Relaxed structures from a DFT study of an adlayer of SiH on Ru(0001)

They can include metastable forms and reference structures, such as a clean host or a free molecule. Learned potentials proposed many of the starting structures, and made any amorphous part.

A slab (HRu64Si), relaxed in rev-vdW-DF2 with the first 32 atoms held:
66
Lattice="10.8425 0 0 -5.4212 9.3898 0 0 0 22.5" pbc="T T F"
Ru 0 1.565 6
Ru 2.711 1.565 6
Ru 5.421 1.565 6
Ru 8.132 1.565 6
Ru -1.355 3.912 6
Ru 1.355 3.912 6
Ru 4.066 3.912 6
Ru 6.777 3.912 6
Ru -2.711 6.26 6
Ru 0 6.26 6
Ru 2.711 6.26 6
Ru 5.421 6.26 6
Ru -4.066 8.607 6
Ru -1.355 8.607 6
Ru 1.355 8.607 6
Ru 4.066 8.607 6
Ru 1.355 0.783 8.138
Ru 4.066 0.783 8.138
Ru 6.777 0.783 8.138
Ru 9.487 0.783 8.138
Ru 0 3.13 8.138
Ru 2.711 3.13 8.138
Ru 5.421 3.13 8.138
Ru 8.132 3.13 8.138
Ru -1.355 5.477 8.138
Ru 1.355 5.477 8.138
Ru 4.066 5.477 8.138
Ru 6.777 5.477 8.138
Ru -2.711 7.825 8.138
Ru 0 7.825 8.138
Ru 2.711 7.825 8.138
Ru 5.421 7.825 8.138
Ru 0.007 1.569 10.261
Ru 2.72 1.563 10.271
Ru 5.428 1.564 10.258
Ru 8.138 1.561 10.276
Ru -1.345 3.908 10.26
Ru 1.371 3.912 10.277
Ru 4.063 3.914 10.277
Ru 6.781 3.907 10.258
Ru 2.718 6.247 10.277
Ru -2.704 6.255 10.269
Ru 0.007 6.256 10.268
Ru 5.428 6.253 10.271
Ru -4.061 8.605 10.268
Ru -1.348 8.605 10.269
Ru 1.364 8.601 10.26
Ru 4.066 8.599 10.261
Ru 1.351 0.781 12.332
Ru 4.077 0.782 12.333
Ru 0.018 3.136 12.334
Ru 2.714 3.117 12.335
Ru 5.414 3.134 12.333
Ru -1.354 5.472 12.332
Ru 1.353 5.479 12.333
Ru 4.079 5.481 12.335
Ru 6.782 5.468 12.333
Ru -2.709 7.824 12.328
Ru 0.005 7.826 12.332
Ru 2.714 7.807 12.334
Ru 5.421 7.829 12.332
Ru 6.707 0.738 12.376
Ru 9.566 0.737 12.372
Ru 8.136 3.212 12.376
Si 8.141 1.559 14.089
H 8.149 1.553 15.59

A slab (HRu64Si), relaxed in rev-vdW-DF2 with the first 32 atoms held:
66
Lattice="10.8425 0 0 -5.4212 9.3898 0 0 0 22.5" pbc="T T F"
Ru 0 1.565 6
Ru 2.711 1.565 6
Ru 5.421 1.565 6
Ru 8.132 1.565 6
Ru -1.355 3.912 6
Ru 1.355 3.912 6
Ru 4.066 3.912 6
Ru 6.777 3.912 6
Ru -2.711 6.26 6
Ru 0 6.26 6
Ru 2.711 6.26 6
Ru 5.421 6.26 6
Ru -4.066 8.607 6
Ru -1.355 8.607 6
Ru 1.355 8.607 6
Ru 4.066 8.607 6
Ru 1.355 0.783 8.138
Ru 4.066 0.783 8.138
Ru 6.777 0.783 8.138
Ru 9.487 0.783 8.138
Ru 0 3.13 8.138
Ru 2.711 3.13 8.138
Ru 5.421 3.13 8.138
Ru 8.132 3.13 8.138
Ru -1.355 5.477 8.138
Ru 1.355 5.477 8.138
Ru 4.066 5.477 8.138
Ru 6.777 5.477 8.138
Ru -2.711 7.825 8.138
Ru 0 7.825 8.138
Ru 2.711 7.825 8.138
Ru 5.421 7.825 8.138
Ru 0.006 1.559 10.266
Ru 2.713 1.561 10.275
Ru 5.428 1.558 10.278
Ru 8.142 1.559 10.277
Ru -1.35 3.911 10.268
Ru 1.362 3.912 10.267
Ru 4.079 3.906 10.266
Ru 6.773 3.908 10.268
Ru 5.428 6.247 10.253
Ru -2.71 6.263 10.264
Ru 0.007 6.257 10.27
Ru 2.724 6.26 10.264
Ru -4.054 8.605 10.267
Ru -1.345 8.604 10.277
Ru 1.357 8.605 10.277
Ru 4.067 8.605 10.269
Ru 1.372 0.797 12.332
Ru 4.06 0.786 12.332
Ru 6.79 0.788 12.332
Ru 9.477 0.794 12.332
Ru 0.003 3.128 12.328
Ru 2.711 3.13 12.332
Ru 5.424 3.102 12.333
Ru 8.132 3.132 12.332
Ru -1.354 5.477 12.333
Ru 1.359 5.477 12.333
Ru -2.676 7.837 12.331
Ru 0.002 7.814 12.33
Ru 2.685 7.835 12.331
Ru 3.969 5.43 12.388
Ru 6.877 5.435 12.383
Ru 5.425 7.915 12.388
Si 5.424 6.202 14.081
H 5.419 8.079 14.074

A slab (HRu64Si), relaxed in rev-vdW-DF2 with the first 32 atoms held:
66
Lattice="10.8425 0 0 -5.4212 9.3898 0 0 0 22.5" pbc="T T F"
Ru 0 1.565 6
Ru 2.711 1.565 6
Ru 5.421 1.565 6
Ru 8.132 1.565 6
Ru -1.355 3.912 6
Ru 1.355 3.912 6
Ru 4.066 3.912 6
Ru 6.777 3.912 6
Ru -2.711 6.26 6
Ru 0 6.26 6
Ru 2.711 6.26 6
Ru 5.421 6.26 6
Ru -4.066 8.607 6
Ru -1.355 8.607 6
Ru 1.355 8.607 6
Ru 4.066 8.607 6
Ru 1.355 0.783 8.138
Ru 4.066 0.783 8.138
Ru 6.777 0.783 8.138
Ru 9.487 0.783 8.138
Ru 0 3.13 8.138
Ru 2.711 3.13 8.138
Ru 5.421 3.13 8.138
Ru 8.132 3.13 8.138
Ru -1.355 5.477 8.138
Ru 1.355 5.477 8.138
Ru 4.066 5.477 8.138
Ru 6.777 5.477 8.138
Ru -2.711 7.825 8.138
Ru 0 7.825 8.138
Ru 2.711 7.825 8.138
Ru 5.421 7.825 8.138
Ru 2.706 1.568 10.238
Ru 8.148 1.568 10.241
Ru 0.006 6.245 10.241
Ru 0.007 1.56 10.275
Ru 5.428 1.561 10.267
Ru -1.348 3.908 10.272
Ru 1.363 3.908 10.275
Ru 4.071 3.908 10.273
Ru 6.785 3.908 10.273
Ru -2.702 6.256 10.273
Ru 2.716 6.253 10.272
Ru 5.427 6.257 10.269
Ru -4.06 8.605 10.273
Ru -1.348 8.603 10.267
Ru 1.359 8.605 10.265
Ru 4.074 8.607 10.272
Ru 1.356 0.775 12.329
Ru 9.49 0.776 12.329
Ru 0.003 3.128 12.332
Ru 2.718 3.133 12.329
Ru 5.423 3.139 12.341
Ru 8.134 3.133 12.33
Ru -1.357 5.474 12.33
Ru 1.362 5.478 12.329
Ru 4.066 5.477 12.333
Ru 6.778 5.477 12.332
Ru -2.717 7.818 12.341
Ru 2.723 7.818 12.338
Ru 5.422 7.825 12.333
Ru 4.041 0.797 12.37
Ru 6.808 0.792 12.373
Ru 0.007 7.793 12.373
Si 5.419 0.001 14.144
H 5.417 0.003 15.645

A slab (HRu64Si), relaxed in rev-vdW-DF2 with the first 32 atoms held:
66
Lattice="10.8425 0 0 -5.4212 9.3898 0 0 0 22.5" pbc="T T F"
Ru 0 1.565 6
Ru 2.711 1.565 6
Ru 5.421 1.565 6
Ru 8.132 1.565 6
Ru -1.355 3.912 6
Ru 1.355 3.912 6
Ru 4.066 3.912 6
Ru 6.777 3.912 6
Ru -2.711 6.26 6
Ru 0 6.26 6
Ru 2.711 6.26 6
Ru 5.421 6.26 6
Ru -4.066 8.607 6
Ru -1.355 8.607 6
Ru 1.355 8.607 6
Ru 4.066 8.607 6
Ru 1.355 0.783 8.138
Ru 4.066 0.783 8.138
Ru 6.777 0.783 8.138
Ru 9.487 0.783 8.138
Ru 0 3.13 8.138
Ru 2.711 3.13 8.138
Ru 5.421 3.13 8.138
Ru 8.132 3.13 8.138
Ru -1.355 5.477 8.138
Ru 1.355 5.477 8.138
Ru 4.066 5.477 8.138
Ru 6.777 5.477 8.138
Ru -2.711 7.825 8.138
Ru 0 7.825 8.138
Ru 2.711 7.825 8.138
Ru 5.421 7.825 8.138
Ru 0.005 1.556 10.242
Ru 2.721 6.26 10.242
Ru 2.714 1.563 10.272
Ru 5.425 1.563 10.267
Ru 8.141 1.565 10.275
Ru -1.349 3.904 10.263
Ru 1.363 3.908 10.267
Ru 4.069 3.911 10.272
Ru 6.785 3.909 10.27
Ru -2.713 6.261 10.256
Ru 0.01 6.259 10.263
Ru 5.429 6.254 10.276
Ru -4.057 8.604 10.276
Ru -1.348 8.602 10.27
Ru 1.36 8.599 10.274
Ru 4.073 8.603 10.272
Ru 1.362 0.785 12.326
Ru 4.06 0.783 12.332
Ru 6.777 0.782 12.328
Ru 9.484 0.782 12.329
Ru 2.73 3.119 12.334
Ru 5.418 3.135 12.332
Ru 8.109 3.106 12.337
Ru 4.068 5.47 12.326
Ru 6.759 5.474 12.327
Ru -2.717 7.842 12.327
Ru 2.71 7.828 12.329
Ru 5.423 7.824 12.332
Ru 0.009 7.857 12.337
Ru -0.018 3.092 12.384
Ru -1.379 5.491 12.388
Ru 1.379 5.512 12.383
H -1.462 5.54 14.103
Si 0.09 4.643 14.191

A slab (H4Ru64Si4), relaxed in rev-vdW-DF2 with the first 32 atoms held:
72
Lattice="10.8425 0 0 -5.4212 9.3898 0 0 0 22.5" pbc="T T F"
Ru 0 1.565 6
Ru 2.711 1.565 6
Ru 5.421 1.565 6
Ru 8.132 1.565 6
Ru -1.355 3.912 6
Ru 1.355 3.912 6
Ru 4.066 3.912 6
Ru 6.777 3.912 6
Ru -2.711 6.26 6
Ru 0 6.26 6
Ru 2.711 6.26 6
Ru 5.421 6.26 6
Ru -4.066 8.607 6
Ru -1.355 8.607 6
Ru 1.355 8.607 6
Ru 4.066 8.607 6
Ru 1.355 0.783 8.138
Ru 4.066 0.783 8.138
Ru 6.777 0.783 8.138
Ru 9.487 0.783 8.138
Ru 0 3.13 8.138
Ru 2.711 3.13 8.138
Ru 5.421 3.13 8.138
Ru 8.132 3.13 8.138
Ru -1.355 5.477 8.138
Ru 1.355 5.477 8.138
Ru 4.066 5.477 8.138
Ru 6.777 5.477 8.138
Ru -2.711 7.825 8.138
Ru 0 7.825 8.138
Ru 2.711 7.825 8.138
Ru 5.421 7.825 8.138
Ru -1.36 3.9 10.237
Ru 0.012 6.268 10.242
Ru 0.009 1.564 10.26
Ru 2.727 1.566 10.272
Ru 5.423 1.562 10.283
Ru 8.128 1.557 10.28
Ru 1.371 3.906 10.25
Ru 4.08 3.905 10.281
Ru 6.783 3.907 10.273
Ru -2.71 6.249 10.266
Ru 2.726 6.251 10.255
Ru 5.424 6.254 10.252
Ru -4.061 8.602 10.267
Ru -1.351 8.61 10.27
Ru 1.366 8.616 10.262
Ru 4.067 8.602 10.265
Ru 4.09 0.785 12.337
Ru 6.754 0.78 12.335
Ru 2.728 3.149 12.328
Ru 5.424 3.126 12.336
Ru 8.126 3.132 12.334
Ru 0.006 3.201 12.344
Ru -1.27 5.435 12.342
Ru 1.352 5.48 12.317
Ru 4.072 5.454 12.331
Ru 0.024 7.829 12.323
Ru 1.399 0.82 12.424
Ru 9.45 0.81 12.426
Ru 6.713 5.422 12.382
Ru -2.662 7.825 12.42
Ru 2.641 7.773 12.358
Ru 5.409 7.781 12.428
Si -2.631 6.109 14.113
Si -0.014 1.725 14.155
Si -4.002 8.62 14.18
Si 3.93 8.55 14.155
H -2.621 6.056 15.613
H -0.015 1.796 15.653
H 3.871 8.523 15.654
H -4.009 8.599 15.68

A slab (H4Ru64Si4), relaxed in rev-vdW-DF2 with the first 32 atoms held:
72
Lattice="10.8425 0 0 -5.4212 9.3898 0 0 0 22.5" pbc="T T F"
Ru 0 1.565 6
Ru 2.711 1.565 6
Ru 5.421 1.565 6
Ru 8.132 1.565 6
Ru -1.355 3.912 6
Ru 1.355 3.912 6
Ru 4.066 3.912 6
Ru 6.777 3.912 6
Ru -2.711 6.26 6
Ru 0 6.26 6
Ru 2.711 6.26 6
Ru 5.421 6.26 6
Ru -4.066 8.607 6
Ru -1.355 8.607 6
Ru 1.355 8.607 6
Ru 4.066 8.607 6
Ru 1.355 0.783 8.138
Ru 4.066 0.783 8.138
Ru 6.777 0.783 8.138
Ru 9.487 0.783 8.138
Ru 0 3.13 8.138
Ru 2.711 3.13 8.138
Ru 5.421 3.13 8.138
Ru 8.132 3.13 8.138
Ru -1.355 5.477 8.138
Ru 1.355 5.477 8.138
Ru 4.066 5.477 8.138
Ru 6.777 5.477 8.138
Ru -2.711 7.825 8.138
Ru 0 7.825 8.138
Ru 2.711 7.825 8.138
Ru 5.421 7.825 8.138
Ru 2.731 1.566 10.248
Ru 1.372 3.921 10.25
Ru 4.08 3.915 10.238
Ru -4.071 8.588 10.249
Ru -0.009 1.552 10.261
Ru 5.427 1.56 10.274
Ru 8.142 1.554 10.267
Ru -1.369 3.906 10.251
Ru 6.79 3.907 10.251
Ru -2.718 6.249 10.283
Ru 0.008 6.259 10.268
Ru 2.718 6.255 10.274
Ru 5.433 6.26 10.253
Ru -1.348 8.604 10.268
Ru 1.356 8.599 10.276
Ru 4.071 8.608 10.267
Ru 4.102 0.786 12.334
Ru 6.769 0.774 12.329
Ru 9.45 0.753 12.342
Ru 5.429 3.122 12.321
Ru 1.38 5.504 12.335
Ru 4.068 5.478 12.324
Ru 0.018 7.834 12.337
Ru 2.705 7.813 12.329
Ru 1.37 0.814 12.381
Ru 0.036 3.119 12.38
Ru 2.745 3.149 12.352
Ru 8.059 3.065 12.385
Ru 6.705 5.427 12.394
Ru -1.31 5.486 12.419
Ru 5.338 7.786 12.386
Ru -2.678 7.856 12.42
Si -1.345 3.797 14.133
Si -4.159 8.671 14.136
Si 1.422 2.382 14.156
Si -2.712 6.257 14.152
H -1.355 3.748 15.633
H -4.204 8.692 15.636
H 1.387 2.361 15.655
H -2.785 6.218 15.651

A slab (H4Ru64Si4), relaxed in rev-vdW-DF2 with the first 32 atoms held:
72
Lattice="10.8425 0 0 -5.4212 9.3898 0 0 0 22.5" pbc="T T F"
Ru 0 1.565 6
Ru 2.711 1.565 6
Ru 5.421 1.565 6
Ru 8.132 1.565 6
Ru -1.355 3.912 6
Ru 1.355 3.912 6
Ru 4.066 3.912 6
Ru 6.777 3.912 6
Ru -2.711 6.26 6
Ru 0 6.26 6
Ru 2.711 6.26 6
Ru 5.421 6.26 6
Ru -4.066 8.607 6
Ru -1.355 8.607 6
Ru 1.355 8.607 6
Ru 4.066 8.607 6
Ru 1.355 0.783 8.138
Ru 4.066 0.783 8.138
Ru 6.777 0.783 8.138
Ru 9.487 0.783 8.138
Ru 0 3.13 8.138
Ru 2.711 3.13 8.138
Ru 5.421 3.13 8.138
Ru 8.132 3.13 8.138
Ru -1.355 5.477 8.138
Ru 1.355 5.477 8.138
Ru 4.066 5.477 8.138
Ru 6.777 5.477 8.138
Ru -2.711 7.825 8.138
Ru 0 7.825 8.138
Ru 2.711 7.825 8.138
Ru 5.421 7.825 8.138
Ru -0.008 1.552 10.265
Ru 2.725 1.567 10.258
Ru 5.428 1.56 10.274
Ru 8.141 1.56 10.253
Ru -1.364 3.9 10.265
Ru 1.37 3.915 10.258
Ru 4.073 3.907 10.274
Ru 6.786 3.908 10.253
Ru -2.719 6.247 10.265
Ru 0.015 6.262 10.257
Ru 2.717 6.254 10.274
Ru 5.43 6.255 10.254
Ru -4.074 8.595 10.265
Ru -1.341 8.61 10.258
Ru 1.362 8.602 10.274
Ru 4.075 8.602 10.254
Ru 4.094 0.797 12.327
Ru 6.777 0.773 12.329
Ru 2.738 3.144 12.327
Ru 5.421 3.121 12.329
Ru 1.383 5.492 12.327
Ru 4.066 5.468 12.329
Ru 0.028 7.839 12.327
Ru 2.71 7.815 12.329
Ru 9.415 0.734 12.393
Ru 1.405 0.808 12.393
Ru 8.06 3.081 12.393
Ru 0.049 3.156 12.393
Ru 6.705 5.428 12.393
Ru -1.305 5.503 12.393
Ru 5.35 7.776 12.393
Ru -2.661 7.85 12.393
Si 0.004 1.565 14.138
Si -1.351 3.912 14.138
Si -2.707 6.259 14.138
Si -4.062 8.607 14.139
H -0.047 1.536 15.637
H -1.403 3.883 15.636
H -2.758 6.231 15.637
H -4.113 8.578 15.637

A slab (H4Ru64Si4), relaxed in rev-vdW-DF2 with the first 32 atoms held:
72
Lattice="10.8425 0 0 -5.4212 9.3898 0 0 0 22.5" pbc="T T F"
Ru 0 1.565 6
Ru 2.711 1.565 6
Ru 5.421 1.565 6
Ru 8.132 1.565 6
Ru -1.355 3.912 6
Ru 1.355 3.912 6
Ru 4.066 3.912 6
Ru 6.777 3.912 6
Ru -2.711 6.26 6
Ru 0 6.26 6
Ru 2.711 6.26 6
Ru 5.421 6.26 6
Ru -4.066 8.607 6
Ru -1.355 8.607 6
Ru 1.355 8.607 6
Ru 4.066 8.607 6
Ru 1.355 0.783 8.138
Ru 4.066 0.783 8.138
Ru 6.777 0.783 8.138
Ru 9.487 0.783 8.138
Ru 0 3.13 8.138
Ru 2.711 3.13 8.138
Ru 5.421 3.13 8.138
Ru 8.132 3.13 8.138
Ru -1.355 5.477 8.138
Ru 1.355 5.477 8.138
Ru 4.066 5.477 8.138
Ru 6.777 5.477 8.138
Ru -2.711 7.825 8.138
Ru 0 7.825 8.138
Ru 2.711 7.825 8.138
Ru 5.421 7.825 8.138
Ru 0.006 1.57 10.249
Ru -1.354 3.905 10.248
Ru 1.369 3.908 10.248
Ru -2.704 6.263 10.228
Ru 2.715 6.26 10.225
Ru 2.724 1.565 10.276
Ru 5.429 1.559 10.289
Ru 8.13 1.562 10.275
Ru 4.085 3.904 10.276
Ru 6.769 3.902 10.275
Ru 0.009 6.256 10.258
Ru 5.425 6.258 10.283
Ru -4.065 8.589 10.28
Ru -1.348 8.617 10.262
Ru 1.365 8.617 10.264
Ru 4.076 8.588 10.277
Ru 4.088 0.784 12.335
Ru 6.765 0.785 12.341
Ru 2.721 3.143 12.329
Ru 5.428 3.117 12.347
Ru 8.13 3.142 12.327
Ru 0.006 3.22 12.349
Ru -1.357 5.475 12.312
Ru 1.36 5.479 12.317
Ru 0.002 7.812 12.318
Ru 1.392 0.819 12.412
Ru 9.46 0.814 12.413
Ru 3.981 5.422 12.362
Ru 6.868 5.424 12.36
Ru -2.627 7.789 12.36
Ru 2.643 7.787 12.36
Ru 5.422 7.788 12.593
Si 0.004 1.726 14.145
Si 5.423 5.923 14.14
Si -3.827 8.664 14.176
Si 3.825 8.663 14.18
H 0.004 1.764 15.646
H 5.432 5.886 15.641
H -3.777 8.628 15.675
H 3.78 8.637 15.68

A slab (H6Ru64Si6), relaxed in rev-vdW-DF2 with the first 32 atoms held:
76
Lattice="10.8425 0 0 -5.4212 9.3898 0 0 0 22.5" pbc="T T F"
Ru 0 1.565 6
Ru 2.711 1.565 6
Ru 5.421 1.565 6
Ru 8.132 1.565 6
Ru -1.355 3.912 6
Ru 1.355 3.912 6
Ru 4.066 3.912 6
Ru 6.777 3.912 6
Ru -2.711 6.26 6
Ru 0 6.26 6
Ru 2.711 6.26 6
Ru 5.421 6.26 6
Ru -4.066 8.607 6
Ru -1.355 8.607 6
Ru 1.355 8.607 6
Ru 4.066 8.607 6
Ru 1.355 0.783 8.138
Ru 4.066 0.783 8.138
Ru 6.777 0.783 8.138
Ru 9.487 0.783 8.138
Ru 0 3.13 8.138
Ru 2.711 3.13 8.138
Ru 5.421 3.13 8.138
Ru 8.132 3.13 8.138
Ru -1.355 5.477 8.138
Ru 1.355 5.477 8.138
Ru 4.066 5.477 8.138
Ru 6.777 5.477 8.138
Ru -2.711 7.825 8.138
Ru 0 7.825 8.138
Ru 2.711 7.825 8.138
Ru 5.421 7.825 8.138
Ru 0.002 1.561 10.264
Ru 2.724 1.562 10.262
Ru 5.423 1.561 10.264
Ru 8.145 1.562 10.262
Ru -1.35 3.906 10.261
Ru 1.359 3.895 10.251
Ru 4.071 3.906 10.262
Ru 6.78 3.895 10.251
Ru -2.707 6.264 10.254
Ru 0.008 6.263 10.252
Ru 2.714 6.264 10.255
Ru 5.429 6.264 10.252
Ru -4.058 8.607 10.272
Ru -1.35 8.61 10.274
Ru 1.364 8.607 10.272
Ru 4.071 8.61 10.275
Ru 4.071 0.814 12.33
Ru 9.492 0.815 12.33
Ru -0.003 3.1 12.321
Ru 2.715 3.104 12.32
Ru 5.418 3.1 12.321
Ru 8.136 3.104 12.32
Ru 1.363 0.868 12.354
Ru 6.784 0.868 12.354
Ru -1.355 5.43 12.389
Ru 1.355 5.413 12.392
Ru 4.066 5.43 12.389
Ru 6.776 5.413 12.392
Ru -2.685 7.861 12.425
Ru -0.017 7.859 12.42
Ru 2.736 7.862 12.425
Ru 5.405 7.86 12.42
Si -2.708 6.188 14.16
Si -0.004 6.189 14.16
Si 2.713 6.187 14.16
Si 5.418 6.189 14.16
Si -4.066 8.778 14.163
Si 1.351 8.778 14.163
H -2.7 6.154 15.66
H -0.022 6.155 15.659
H 2.723 6.153 15.66
H 5.398 6.154 15.659
H -4.069 8.837 15.663
H 1.348 8.837 15.663

A slab (H6Ru64Si6), relaxed in rev-vdW-DF2 with the first 32 atoms held:
76
Lattice="10.8425 0 0 -5.4212 9.3898 0 0 0 22.5" pbc="T T F"
Ru 0 1.565 6
Ru 2.711 1.565 6
Ru 5.421 1.565 6
Ru 8.132 1.565 6
Ru -1.355 3.912 6
Ru 1.355 3.912 6
Ru 4.066 3.912 6
Ru 6.777 3.912 6
Ru -2.711 6.26 6
Ru 0 6.26 6
Ru 2.711 6.26 6
Ru 5.421 6.26 6
Ru -4.066 8.607 6
Ru -1.355 8.607 6
Ru 1.355 8.607 6
Ru 4.066 8.607 6
Ru 1.355 0.783 8.138
Ru 4.066 0.783 8.138
Ru 6.777 0.783 8.138
Ru 9.487 0.783 8.138
Ru 0 3.13 8.138
Ru 2.711 3.13 8.138
Ru 5.421 3.13 8.138
Ru 8.132 3.13 8.138
Ru -1.355 5.477 8.138
Ru 1.355 5.477 8.138
Ru 4.066 5.477 8.138
Ru 6.777 5.477 8.138
Ru -2.711 7.825 8.138
Ru 0 7.825 8.138
Ru 2.711 7.825 8.138
Ru 5.421 7.825 8.138
Ru 2.719 1.56 10.237
Ru 4.063 3.894 10.242
Ru 5.442 6.248 10.238
Ru -4.052 8.619 10.241
Ru 1.351 8.61 10.248
Ru 0.001 1.556 10.266
Ru 5.426 1.557 10.28
Ru 8.141 1.569 10.269
Ru -1.353 3.911 10.278
Ru 1.363 3.916 10.266
Ru 6.783 3.913 10.27
Ru 0.001 6.25 10.269
Ru 2.696 6.244 10.251
Ru -2.708 6.254 10.27
Ru -1.346 8.607 10.28
Ru 4.073 8.628 10.251
Ru 9.502 0.828 12.333
Ru 0 3.13 12.325
Ru 8.153 3.154 12.33
Ru -1.366 5.448 12.33
Ru 1.323 5.442 12.333
Ru 6.811 5.457 12.332
Ru 4.035 0.799 12.443
Ru 6.839 0.807 12.425
Ru 1.343 0.866 12.37
Ru 2.633 3.098 12.371
Ru 5.456 3.171 12.417
Ru 4.067 5.496 12.363
Ru -2.729 7.774 12.417
Ru 0.009 7.758 12.425
Ru 2.738 7.809 12.364
Ru 5.406 7.815 12.363
Si 3.958 3.976 14.13
Si 4.088 7.03 14.148
Si -4.174 8.67 14.129
Si 5.499 1.633 14.186
Si -1.376 8.506 14.186
Si 1.463 8.544 14.158
H 3.911 4.011 15.63
H 4.081 7.035 15.646
H -4.229 8.698 15.63
H 5.506 1.657 15.686
H -1.392 8.49 15.687
H 1.528 8.507 15.657

A slab (H6Ru64Si6), relaxed in rev-vdW-DF2 with the first 32 atoms held:
76
Lattice="10.8425 0 0 -5.4212 9.3898 0 0 0 22.5" pbc="T T F"
Ru 0 1.565 6
Ru 2.711 1.565 6
Ru 5.421 1.565 6
Ru 8.132 1.565 6
Ru -1.355 3.912 6
Ru 1.355 3.912 6
Ru 4.066 3.912 6
Ru 6.777 3.912 6
Ru -2.711 6.26 6
Ru 0 6.26 6
Ru 2.711 6.26 6
Ru 5.421 6.26 6
Ru -4.066 8.607 6
Ru -1.355 8.607 6
Ru 1.355 8.607 6
Ru 4.066 8.607 6
Ru 1.355 0.783 8.138
Ru 4.066 0.783 8.138
Ru 6.777 0.783 8.138
Ru 9.487 0.783 8.138
Ru 0 3.13 8.138
Ru 2.711 3.13 8.138
Ru 5.421 3.13 8.138
Ru 8.132 3.13 8.138
Ru -1.355 5.477 8.138
Ru 1.355 5.477 8.138
Ru 4.066 5.477 8.138
Ru 6.777 5.477 8.138
Ru -2.711 7.825 8.138
Ru 0 7.825 8.138
Ru 2.711 7.825 8.138
Ru 5.421 7.825 8.138
Ru 4.07 3.906 10.248
Ru -4.059 8.602 10.231
Ru 1.358 8.604 10.249
Ru 2.722 1.544 10.285
Ru 0.008 1.571 10.267
Ru 5.411 1.552 10.275
Ru 8.148 1.572 10.258
Ru -1.348 3.908 10.281
Ru 1.359 3.911 10.258
Ru 6.795 3.916 10.259
Ru -2.696 6.249 10.265
Ru 0.009 6.25 10.259
Ru 2.702 6.249 10.251
Ru 5.435 6.258 10.252
Ru -1.363 8.617 10.286
Ru 4.075 8.611 10.251
Ru 9.512 0.792 12.32
Ru -0.017 3.139 12.336
Ru 8.163 3.145 12.325
Ru -1.352 5.449 12.335
Ru 6.796 5.492 12.323
Ru 5.442 7.838 12.309
Ru 1.278 0.735 12.354
Ru 6.837 0.812 12.389
Ru 2.673 3.153 12.408
Ru 5.475 3.167 12.389
Ru 1.291 5.432 12.375
Ru 4.112 5.512 12.386
Ru -2.786 7.766 12.353
Ru 0.001 7.771 12.409
Ru 2.766 7.847 12.387
Ru 4.04 0.764 12.603
Si 2.684 6.247 14.13
Si 2.418 1.628 14.184
Si 5.624 1.682 14.193
Si 4.127 3.969 14.153
Si -1.446 8.318 14.183
Si 1.431 8.631 14.151
H 2.642 6.225 15.631
H 2.371 1.602 15.684
H 5.671 1.713 15.691
H 4.144 3.962 15.653
H -1.499 8.289 15.682
H 1.424 8.655 15.651

A slab (H6Ru64Si6), relaxed in rev-vdW-DF2 with the first 32 atoms held:
76
Lattice="10.8425 0 0 -5.4212 9.3898 0 0 0 22.5" pbc="T T F"
Ru 0 1.565 6
Ru 2.711 1.565 6
Ru 5.421 1.565 6
Ru 8.132 1.565 6
Ru -1.355 3.912 6
Ru 1.355 3.912 6
Ru 4.066 3.912 6
Ru 6.777 3.912 6
Ru -2.711 6.26 6
Ru 0 6.26 6
Ru 2.711 6.26 6
Ru 5.421 6.26 6
Ru -4.066 8.607 6
Ru -1.355 8.607 6
Ru 1.355 8.607 6
Ru 4.066 8.607 6
Ru 1.355 0.783 8.138
Ru 4.066 0.783 8.138
Ru 6.777 0.783 8.138
Ru 9.487 0.783 8.138
Ru 0 3.13 8.138
Ru 2.711 3.13 8.138
Ru 5.421 3.13 8.138
Ru 8.132 3.13 8.138
Ru -1.355 5.477 8.138
Ru 1.355 5.477 8.138
Ru 4.066 5.477 8.138
Ru 6.777 5.477 8.138
Ru -2.711 7.825 8.138
Ru 0 7.825 8.138
Ru 2.711 7.825 8.138
Ru 5.421 7.825 8.138
Ru 4.072 3.897 10.237
Ru 2.701 6.248 10.248
Ru 5.441 6.257 10.242
Ru -4.053 8.608 10.194
Ru 1.35 8.611 10.24
Ru 4.077 8.616 10.244
Ru 0.007 1.571 10.264
Ru 2.721 1.551 10.281
Ru 5.413 1.553 10.293
Ru 8.139 1.566 10.268
Ru -1.353 3.905 10.282
Ru 1.354 3.913 10.274
Ru 6.786 3.909 10.268
Ru -2.698 6.249 10.264
Ru 0.007 6.245 10.272
Ru -1.357 8.613 10.281
Ru 1.287 0.742 12.344
Ru 9.513 0.806 12.326
Ru -0.021 3.138 12.333
Ru 8.153 3.139 12.331
Ru -1.357 5.447 12.332
Ru 1.324 5.451 12.332
Ru 6.808 5.482 12.33
Ru -2.779 7.772 12.342
Ru 5.454 7.845 12.335
Ru 6.836 0.795 12.419
Ru 2.664 3.163 12.413
Ru 5.462 3.174 12.42
Ru 4.079 5.516 12.368
Ru 0.003 7.756 12.407
Ru 2.75 7.81 12.369
Ru 4.04 0.763 12.603
Si 4.147 7.086 14.142
Si 2.416 1.627 14.18
Si 5.611 1.673 14.209
Si 4.038 4.033 14.155
Si -1.446 8.313 14.177
Si 1.438 8.516 14.151
H 4.133 7.074 15.641
H 2.36 1.607 15.68
H 5.626 1.687 15.709
H 4.045 4.087 15.655
H -1.5 8.272 15.676
H 1.481 8.498 15.651
